Relaxed structures from a DFT study of MoF5 adsorbed on Si-terminated hexagonal MoSi2(10-11)

They can include metastable forms and reference structures, such as a clean host or a free molecule. Learned potentials proposed many of the starting structures, and made any amorphous part.

A slab (F5Mo19Si42), relaxed in rev-vdW-DF2 with the first 27 atoms held:
66
Lattice="10.3614 0 0 -1.1248 10.3002 0 0 0 22.5" pbc="T T F"
Si 4.466 0.665 6
Si 9.451 2.389 6.018
Si 7.545 4.098 6
Si 2.169 5.822 6.018
Si 0.262 7.532 6
Si 5.248 9.255 6.018
Si 1.502 1.751 6.596
Si 4.58 5.184 6.596
Si 7.659 8.617 6.596
Si 7.383 1.099 7.139
Mo 5.476 2.832 7.148
Si 0.1 4.532 7.139
Mo 8.555 6.265 7.148
Si 3.179 7.965 7.139
Mo 1.273 9.699 7.148
Mo 9.818 0.487 7.717
Mo 2.536 3.92 7.717
Mo 5.614 7.354 7.717
Si 3.408 1.566 8.296
Mo 8.417 3.292 8.287
Si 6.487 4.999 8.296
Mo 1.134 6.726 8.287
Si -0.796 8.433 8.296
Mo 4.213 10.159 8.287
Si 0.491 2.657 8.839
Si 3.57 6.09 8.839
Si 6.649 9.524 8.839
Si 4.47 3.797 9.346
Si 1.412 0.344 9.389
Si 6.347 2.093 9.411
Si 9.43 5.529 9.394
Si 7.552 7.254 9.37
Si 2.18 8.967 9.419
Si 8.727 1.466 10.071
Si 1.469 4.888 10.057
Si 4.577 8.345 10.069
Mo 2.352 2.551 10.541
Si 7.358 4.264 10.536
Mo 5.416 5.976 10.479
Si 0.113 7.64 10.473
Mo 8.533 9.415 10.579
Si 4.233 0.829 10.69
Mo 6.684 0.203 11.148
Mo 9.763 3.656 11.121
Mo 2.519 7.036 11.172
Si 0.324 1.314 11.583
Mo 5.292 3.099 11.587
Mo 8.369 6.463 11.578
Si 3.422 4.784 11.661
Mo 1.038 9.789 11.675
Si 6.43 8.084 11.822
Si 3.52 9.189 12.228
Si 7.624 2.546 12.294
Si 0.419 5.781 12.27
Si 6.354 5.207 12.819
Si -0.616 8.157 12.764
Si 8.431 0.282 12.85
Si 1.14 3.368 12.947
Si 4.614 6.877 12.888
Si 3.383 2.873 13.186
F 2.303 0.494 13.64
Mo 0.277 0.236 13.898
F 0.422 2.472 14.231
F 7.323 9.959 14.436
F -0.767 8.429 14.455
F 0.466 0.448 15.758

A slab (F5Mo19Si42, net moment 1 μB), relaxed in rev-vdW-DF2 with the first 27 atoms held:
66
Lattice="10.3614 0 0 -1.1248 10.3002 0 0 0 22.5" pbc="T T F"
Si 4.466 0.665 6
Si 9.451 2.389 6.018
Si 7.545 4.098 6
Si 2.169 5.822 6.018
Si 0.262 7.532 6
Si 5.248 9.255 6.018
Si 1.502 1.751 6.596
Si 4.58 5.184 6.596
Si 7.659 8.617 6.596
Si 7.383 1.099 7.139
Mo 5.476 2.832 7.148
Si 0.1 4.532 7.139
Mo 8.555 6.265 7.148
Si 3.179 7.965 7.139
Mo 1.273 9.699 7.148
Mo 9.818 0.487 7.717
Mo 2.536 3.92 7.717
Mo 5.614 7.354 7.717
Si 3.408 1.566 8.296
Mo 8.417 3.292 8.287
Si 6.487 4.999 8.296
Mo 1.134 6.726 8.287
Si -0.796 8.433 8.296
Mo 4.213 10.159 8.287
Si 0.491 2.657 8.839
Si 3.57 6.09 8.839
Si 6.649 9.524 8.839
Si 1.388 0.366 9.373
Si 6.388 2.102 9.41
Si 4.467 3.801 9.364
Si 9.435 5.55 9.434
Si 7.542 7.222 9.396
Si 2.164 8.951 9.419
Si 8.779 1.448 10.046
Si 1.433 4.919 10.047
Si 4.594 8.342 10.075
Si 4.317 0.794 10.476
Mo 5.432 5.969 10.543
Si 0.086 7.675 10.533
Mo 8.519 9.392 10.472
Mo 2.333 2.536 10.567
Si 7.317 4.27 10.631
Mo 9.731 3.592 11.058
Mo 6.734 0.181 11.215
Mo 2.52 7.089 11.165
Mo 5.232 2.994 11.596
Mo 1.058 9.922 11.619
Mo 8.466 6.496 11.681
Si 0.245 1.258 11.806
Si 3.306 4.722 11.759
Si 6.516 8.104 11.82
Si 3.478 9.311 12.235
Si 7.668 2.398 12.254
Si 1.246 3.845 12.611
Si 0.582 6.409 12.642
Si 3.537 1.459 12.697
Si 9.381 8.69 12.801
Si 7.637 10.293 12.835
Si 4.574 7.014 12.858
Si 5.312 4.843 13.137
F 7.778 5.673 13.587
F 8.089 2.927 13.838
Mo 9.524 4.678 13.803
F 0.999 3.415 14.261
F 0.41 6.383 14.424
F 9.162 4.417 15.64
